Relaxed structures: Fm-3m Ni(111) on P63/mmc Ti2AlC(0001)

12 cells of Ni(111) on 7 of Ti2AlC(0001), with [1-21] along [5-4-10]; the film is strained by −5.0% and −5.0% in the plane and +5.5% along its normal. The learned potential PET-MAD placed the film on the substrate, for up to three pairs of terminations. DFT then relaxed up to 6 Å on each side of the interface, with the rest of the substrate held and the rest of the film rigid, and the same atoms of each slab alone.

The interface (Al14C14Ni72Ti28), relaxed in r2SCAN+rVV10:
128
Lattice="-1.526 7.9293 0 -6.104 -5.2862 0 0 0 38.4" pbc="T T F"
Al -6.098 -3.526 7.161
Al -4.572 -0.883 7.161
Al -1.52 -0.883 7.161
Al -6.098 1.76 7.161
Al -3.046 1.76 7.161
Al -4.572 4.403 7.161
Al -1.52 4.403 7.161
Ti -6.103 -1.762 9.393
Ti -3.051 -1.763 9.393
Ti -4.577 0.881 9.393
Ti -1.525 0.881 9.393
Ti -6.103 3.524 9.393
Ti -3.051 3.524 9.393
Ti -1.525 6.167 9.393
C -4.577 -2.644 10.557
C -6.103 -0.001 10.557
C -3.051 -0.001 10.557
C -7.629 2.642 10.557
C -4.577 2.642 10.557
C -1.525 2.642 10.557
C -3.051 5.285 10.557
Ti -6.103 -3.525 11.703
Ti -4.577 -0.882 11.703
Ti -1.525 -0.882 11.703
Ti -6.103 1.762 11.703
Ti -3.051 1.762 11.703
Ti -4.577 4.405 11.703
Ti -1.525 4.405 11.703
Al -6.104 -1.762 13.952
Al -3.052 -1.762 13.952
Al -4.578 0.881 13.952
Al -1.526 0.881 13.952
Al -6.104 3.524 13.952
Al -3.052 3.524 13.952
Al -1.526 6.167 13.952
Ti -6.098 -3.527 16.212
Ti -4.572 -0.889 16.205
Ti -1.52 -0.889 16.213
Ti -6.096 1.764 16.215
Ti -3.054 1.762 16.219
Ti -4.572 4.399 16.239
Ti -1.527 4.4 16.209
C -6.1 -0.003 17.338
C -3.052 0.001 17.346
C -7.625 2.639 17.35
C -4.569 -2.643 17.368
C -4.576 2.643 17.394
C -1.52 2.642 17.352
C -3.047 5.277 17.378
Ti -6.098 -1.754 18.515
Ti -3.044 -1.731 18.535
Ti -4.587 0.855 18.527
Ti -1.521 0.877 18.513
Ti -6.133 3.527 18.546
Ti -1.509 6.164 18.518
Ti -3.019 3.508 18.551
Ni -4.854 -0.649 20.609
Ni -2.576 -0.186 20.637
Ni -0.263 0.245 20.636
Ni -6.346 1.148 20.647
Ni -1.068 4.25 20.637
Ni -5.625 -2.855 20.68
Ni -1.81 2.05 20.674
Ni -2.597 5.987 20.704
Ni -3.351 -2.423 20.788
Ni -4.063 1.6 20.753
Ni -5.596 3.327 20.853
Ni -3.342 3.802 20.882
Ni -6.112 -0.189 22.736
Ni -5.361 -4.158 22.823
Ni -4.6 -1.952 22.794
Ni -2.304 -1.506 22.807
Ni -3.823 0.246 22.771
Ni -1.536 0.692 22.758
Ni -5.346 2.002 22.84
Ni -0.776 2.899 22.767
Ni -2.292 4.669 22.835
Ni -1.534 6.861 22.767
Ni -3.054 2.453 22.853
Ni -4.595 4.217 22.904
Ni -5.856 -1.511 24.843
Ni -1.272 -0.63 24.846
Ni -4.336 -3.274 24.887
Ni -3.566 -1.074 24.855
Ni -5.089 0.681 24.855
Ni -2.798 1.122 24.858
Ni -0.517 1.571 24.851
Ni -6.618 2.448 24.867
Ni -4.326 2.885 24.898
Ni -2.033 3.333 24.873
Ni -3.561 5.1 24.888
Ni -1.268 5.538 24.852
Ni -5.59 -2.838 26.919
Ni -3.301 -2.398 26.919
Ni -4.827 -0.636 26.919
Ni -2.538 -0.195 26.919
Ni -0.249 0.245 26.919
Ni -6.353 1.126 26.919
Ni -4.064 1.567 26.919
Ni -1.775 2.007 26.919
Ni -5.59 3.329 26.919
Ni -3.301 3.769 26.919
Ni -1.012 4.21 26.919
Ni -2.538 5.972 26.919
Ni -5.335 -4.16 29.031
Ni -4.572 -1.957 29.031
Ni -2.283 -1.517 29.031
Ni -6.098 -0.195 29.031
Ni -3.809 0.245 29.031
Ni -1.52 0.686 29.031
Ni -5.335 2.007 29.031
Ni -3.046 2.448 29.031
Ni -0.757 2.888 29.031
Ni -4.572 4.21 29.031
Ni -2.283 4.65 29.031
Ni -1.52 6.853 29.031
Ni -4.318 -3.279 31.143
Ni -5.844 -1.517 31.143
Ni -3.555 -1.076 31.143
Ni -1.266 -0.636 31.143
Ni -5.081 0.686 31.143
Ni -2.792 1.126 31.143
Ni -0.503 1.567 31.143
Ni -6.607 2.448 31.143
Ni -4.318 2.888 31.143
Ni -2.029 3.329 31.143
Ni -3.555 5.091 31.143
Ni -1.266 5.531 31.143

The strained slab of Fm-3m Ni(111) alone (Ni72), relaxed in r2SCAN+rVV10:
72
Lattice="-1.526 7.9293 0 -6.104 -5.2862 0 0 0 24" pbc="T T F"
Ni -5.619 -2.828 6.877
Ni -3.33 -2.387 6.877
Ni -4.856 -0.625 6.877
Ni -2.567 -0.185 6.877
Ni -0.278 0.256 6.877
Ni -6.382 1.137 6.877
Ni -4.093 1.577 6.877
Ni -1.804 2.018 6.877
Ni -5.619 3.339 6.877
Ni -3.33 3.78 6.877
Ni -1.041 4.22 6.877
Ni -2.567 5.982 6.877
Ni -5.368 -4.148 8.927
Ni -4.605 -1.946 8.927
Ni -2.316 -1.505 8.927
Ni -6.131 -0.184 8.927
Ni -3.842 0.257 8.927
Ni -1.553 0.697 8.927
Ni -5.368 2.019 8.927
Ni -3.079 2.459 8.927
Ni -0.79 2.9 8.927
Ni -4.605 4.221 8.927
Ni -2.316 4.662 8.927
Ni -1.553 6.865 8.927
Ni -4.34 -3.271 10.991
Ni -5.866 -1.509 10.991
Ni -3.577 -1.069 10.991
Ni -1.288 -0.628 10.991
Ni -5.103 0.693 10.991
Ni -2.814 1.134 10.991
Ni -0.525 1.574 10.991
Ni -6.629 2.456 10.991
Ni -4.34 2.896 10.991
Ni -2.051 3.337 10.991
Ni -3.577 5.099 10.991
Ni -1.288 5.539 10.991
Ni -5.608 -2.832 13.056
Ni -3.319 -2.391 13.056
Ni -4.845 -0.629 13.056
Ni -2.556 -0.189 13.056
Ni -0.267 0.252 13.056
Ni -6.371 1.133 13.056
Ni -4.082 1.573 13.056
Ni -1.793 2.014 13.056
Ni -5.608 3.335 13.056
Ni -3.319 3.776 13.056
Ni -1.03 4.216 13.056
Ni -2.556 5.979 13.056
Ni -5.354 -4.153 15.168
Ni -4.591 -1.951 15.168
Ni -2.302 -1.51 15.168
Ni -6.117 -0.189 15.168
Ni -3.828 0.252 15.168
Ni -1.539 0.692 15.168
Ni -5.354 2.014 15.168
Ni -3.065 2.454 15.168
Ni -0.776 2.895 15.168
Ni -4.591 4.216 15.168
Ni -2.302 4.657 15.168
Ni -1.539 6.86 15.168
Ni -4.336 -3.272 17.281
Ni -5.862 -1.51 17.281
Ni -3.573 -1.07 17.281
Ni -1.284 -0.629 17.281
Ni -5.099 0.692 17.281
Ni -2.81 1.133 17.281
Ni -0.521 1.573 17.281
Ni -6.625 2.454 17.281
Ni -4.336 2.895 17.281
Ni -2.047 3.335 17.281
Ni -3.573 5.097 17.281
Ni -1.284 5.538 17.281

The interface (Al14C14Ni72Ti28), relaxed in r2SCAN+rVV10:
128
Lattice="-1.526 7.9293 0 -6.104 -5.2862 0 0 0 38.4" pbc="T T F"
Ti -6.103 -3.527 7.213
Ti -4.577 -0.884 7.213
Ti -1.525 -0.884 7.213
Ti -6.103 1.76 7.213
Ti -3.051 1.76 7.213
Ti -4.577 4.403 7.213
Ti -1.525 4.403 7.213
C -4.576 -2.646 8.364
C -6.102 -0.003 8.364
C -3.05 -0.003 8.364
C -7.628 2.64 8.364
C -4.576 2.64 8.364
C -1.524 2.64 8.364
C -3.05 5.283 8.364
Ti -6.101 -1.765 9.512
Ti -3.049 -1.765 9.512
Ti -4.575 0.878 9.512
Ti -1.523 0.878 9.512
Ti -6.101 3.522 9.512
Ti -3.049 3.522 9.512
Ti -1.523 6.165 9.512
Al -6.104 -3.524 11.77
Al -4.578 -0.881 11.77
Al -1.526 -0.881 11.77
Al -6.104 1.762 11.77
Al -3.052 1.762 11.77
Al -4.578 4.405 11.77
Al -1.526 4.405 11.77
Ti -6.106 -1.757 14.047
Ti -3.064 -1.758 14.049
Ti -4.584 0.877 14.047
Ti -1.537 0.88 14.041
Ti -6.112 3.53 14.041
Ti -3.06 3.527 14.039
Ti -1.531 6.168 14.042
C -4.587 -2.637 15.2
C -6.106 -0.002 15.197
C -3.065 -0.005 15.201
C -0.01 0.001 15.179
C -4.586 2.643 15.18
C -1.536 2.644 15.178
C -3.062 5.286 15.183
Ti -6.119 -3.525 16.325
Ti -1.53 -0.886 16.331
Ti -6.11 1.766 16.325
Ti -3.056 1.76 16.328
Ti -4.586 4.398 16.33
Ti -1.537 4.405 16.326
Ti -4.584 -0.883 16.369
Al -6.273 -1.778 18.639
Al -1.509 0.818 18.582
Al -4.548 1.068 18.643
Al -6.173 3.55 18.566
Al -3.035 3.503 18.581
Al -1.46 6.172 18.566
Al -2.911 -1.925 18.66
Ni -6.246 -4.013 20.515
Ni -6.277 2.082 20.481
Ni -2.514 7.004 20.529
Ni -4 2.555 20.606
Ni -1.693 2.999 20.578
Ni -3.228 4.797 20.609
Ni -7.038 -0.113 20.662
Ni -2.502 0.819 20.715
Ni -5.476 4.35 20.679
Ni -5.476 -1.842 20.811
Ni -4.766 0.329 20.824
Ni -3.239 -1.371 20.865
Ni -7.534 2.559 22.613
Ni -1.421 1.683 22.706
Ni -5.248 2.987 22.698
Ni -2.956 3.44 22.693
Ni -2.201 5.65 22.703
Ni -5.239 -3.181 22.763
Ni -6.778 -1.407 22.767
Ni -2.181 -0.512 22.793
Ni -6.026 0.8 22.764
Ni -3.721 1.241 22.787
Ni -4.477 5.194 22.794
Ni -4.485 -0.966 22.873
Ni -6.505 -2.736 24.804
Ni -4.215 -2.302 24.846
Ni -5.752 -0.527 24.842
Ni -3.447 -0.084 24.847
Ni -1.154 0.355 24.792
Ni -7.275 1.238 24.784
Ni -4.984 1.673 24.808
Ni -2.686 2.117 24.793
Ni -6.507 3.424 24.779
Ni -4.216 3.866 24.796
Ni -1.932 4.317 24.79
Ni -3.449 6.079 24.817
Ni -6.239 -4.059 26.864
Ni -5.476 -1.856 26.864
Ni -3.187 -1.416 26.864
Ni -7.002 -0.094 26.864
Ni -4.713 0.347 26.864
Ni -2.424 0.787 26.864
Ni -6.239 2.109 26.864
Ni -3.95 2.549 26.864
Ni -1.661 2.99 26.864
Ni -5.476 4.311 26.864
Ni -3.187 4.752 26.864
Ni -2.424 6.954 26.864
Ni -5.222 -3.178 28.976
Ni -6.748 -1.416 28.976
Ni -4.459 -0.975 28.976
Ni -2.17 -0.535 28.976
Ni -5.985 0.787 28.976
Ni -3.696 1.228 28.976
Ni -1.407 1.668 28.976
Ni -7.511 2.549 28.976
Ni -5.222 2.99 28.976
Ni -2.933 3.43 28.976
Ni -4.459 5.192 28.976
Ni -2.17 5.633 28.976
Ni -6.494 -2.737 31.089
Ni -4.205 -2.297 31.089
Ni -5.731 -0.535 31.089
Ni -3.442 -0.094 31.089
Ni -1.153 0.347 31.089
Ni -7.257 1.228 31.089
Ni -4.968 1.668 31.089
Ni -2.679 2.109 31.089
Ni -6.494 3.43 31.089
Ni -4.205 3.871 31.089
Ni -1.916 4.311 31.089
Ni -3.442 6.073 31.089
